Relaxed structures from a DFT study of gaseous AlCl(NiPr2); name: chloro(diisopropylamido)aluminium

They can include metastable forms and fragments. An ion may have rearranged or come apart. Learned potentials proposed many of the starting structures.

The neutral form of AlCl(NiPr2) (1 Al, 6 C, 1 Cl, 14 H and 1 N atoms, doublet), relaxed in ωB97X-D3(BJ):
23
pbc="F F F"
Al 1.345 0.052 -2.153
Cl 0.713 1.468 -3.604
C -0.327 2.174 -0.04
C -0.665 0.685 -0.149
C -1.881 0.441 -1.046
N 0.501 -0.102 -0.594
C 1.003 -1.11 0.359
C 1.534 -0.481 1.651
C -0.023 -2.213 0.639
H -1.185 2.747 0.348
H 0.528 2.327 0.637
H -0.064 2.587 -1.026
H -0.931 0.336 0.862
H -1.681 0.784 -2.074
H -2.763 0.988 -0.675
H -2.126 -0.631 -1.082
H 1.865 -1.595 -0.138
H 2.31 0.267 1.426
H 0.733 0.019 2.217
H 1.972 -1.251 2.306
H -0.347 -2.688 -0.3
H 0.408 -2.989 1.291
H -0.917 -1.815 1.146

The cation of AlCl(NiPr2) (1 Al, 6 C, 1 Cl, 14 H and 1 N atoms, charge +1, singlet), relaxed in ωB97X-D3(BJ):
23
pbc="F F F"
Al -0.998 1.072 -1.413
Cl -2.259 2.081 -2.628
C 1.267 0.875 -1.856
C 1.19 0.074 -0.55
C 1.679 -1.359 -0.724
N -0.231 0.16 -0.178
C -0.801 -0.446 1.026
C -2.292 -0.121 0.997
C -0.117 0.058 2.293
H 0.66 0.389 -2.665
H 2.266 0.952 -2.307
H 0.972 1.947 -1.708
H 1.808 0.592 0.204
H 1.083 -1.887 -1.486
H 1.595 -1.914 0.221
H 2.737 -1.376 -1.027
H -0.678 -1.541 0.958
H -2.766 -0.516 0.078
H -2.449 0.973 1.053
H -2.831 -0.565 1.845
H 0.954 -0.196 2.305
H -0.217 1.152 2.382
H -0.573 -0.404 3.181

The anion of AlCl(NiPr2) (1 Al, 6 C, 1 Cl, 14 H and 1 N atoms, charge -1, singlet), relaxed in ωB97X-D3(BJ):
23
pbc="F F F"
Al 1.526 -0.103 -2.199
Cl 0.497 1.549 -3.459
C -0.312 2.17 -0.048
C -0.637 0.674 -0.168
C -1.874 0.44 -1.048
N 0.516 -0.104 -0.621
C 0.989 -1.093 0.346
C 1.525 -0.471 1.645
C -0.037 -2.199 0.642
H -1.179 2.739 0.337
H 0.536 2.318 0.64
H -0.033 2.579 -1.03
H -0.915 0.338 0.849
H -1.673 0.762 -2.08
H -2.748 1 -0.668
H -2.127 -0.632 -1.066
H 1.852 -1.592 -0.138
H 2.32 0.254 1.41
H 0.734 0.061 2.201
H 1.942 -1.243 2.316
H -0.34 -2.687 -0.298
H 0.384 -2.965 1.317
H -0.946 -1.796 1.123

The neutral form of Al(NiPr2) (1 Al, 6 C, 14 H and 1 N atoms, singlet), relaxed in ωB97X-D3(BJ):
22
pbc="F F F"
Al 1.929 -1.016 -1.049
C -0.948 -1.852 -1.458
C -0.897 -0.536 -0.68
C -1.489 0.602 -1.522
N 0.477 -0.251 -0.26
C 0.585 0.7 0.85
C 1.991 1.303 0.891
C 0.245 0.053 2.198
H -1.976 -2.089 -1.772
H -0.339 -1.791 -2.38
H -0.57 -2.69 -0.85
H -1.532 -0.661 0.217
H -0.929 0.701 -2.467
H -1.434 1.566 -0.995
H -2.548 0.411 -1.762
H -0.124 1.533 0.683
H 2.087 2.03 1.712
H 2.234 1.813 -0.054
H 2.752 0.52 1.068
H 0.251 0.799 3.01
H -0.75 -0.416 2.182
H 0.983 -0.73 2.437

The cation of Al(NiPr2) (1 Al, 6 C, 14 H and 1 N atoms, charge +1, doublet), relaxed in ωB97X-D3(BJ):
22
pbc="F F F"
Al 1.8 -0.945 -0.984
C -0.666 -1.755 -1.693
C -0.914 -0.674 -0.642
C -1.775 0.467 -1.176
N 0.415 -0.218 -0.226
C 0.648 0.814 0.787
C 2.166 0.966 0.875
C 0.023 0.454 2.132
H -1.589 -2.214 -2.075
H -0.154 -1.323 -2.58
H -0.069 -2.593 -1.272
H -1.417 -1.142 0.223
H -1.29 0.952 -2.039
H -1.95 1.23 -0.403
H -2.758 0.088 -1.494
H 0.226 1.769 0.427
H 2.488 1.742 1.584
H 2.596 1.262 -0.106
H 2.631 0.021 1.23
H 0.232 1.24 2.873
H -1.07 0.359 2.05
H 0.428 -0.499 2.508
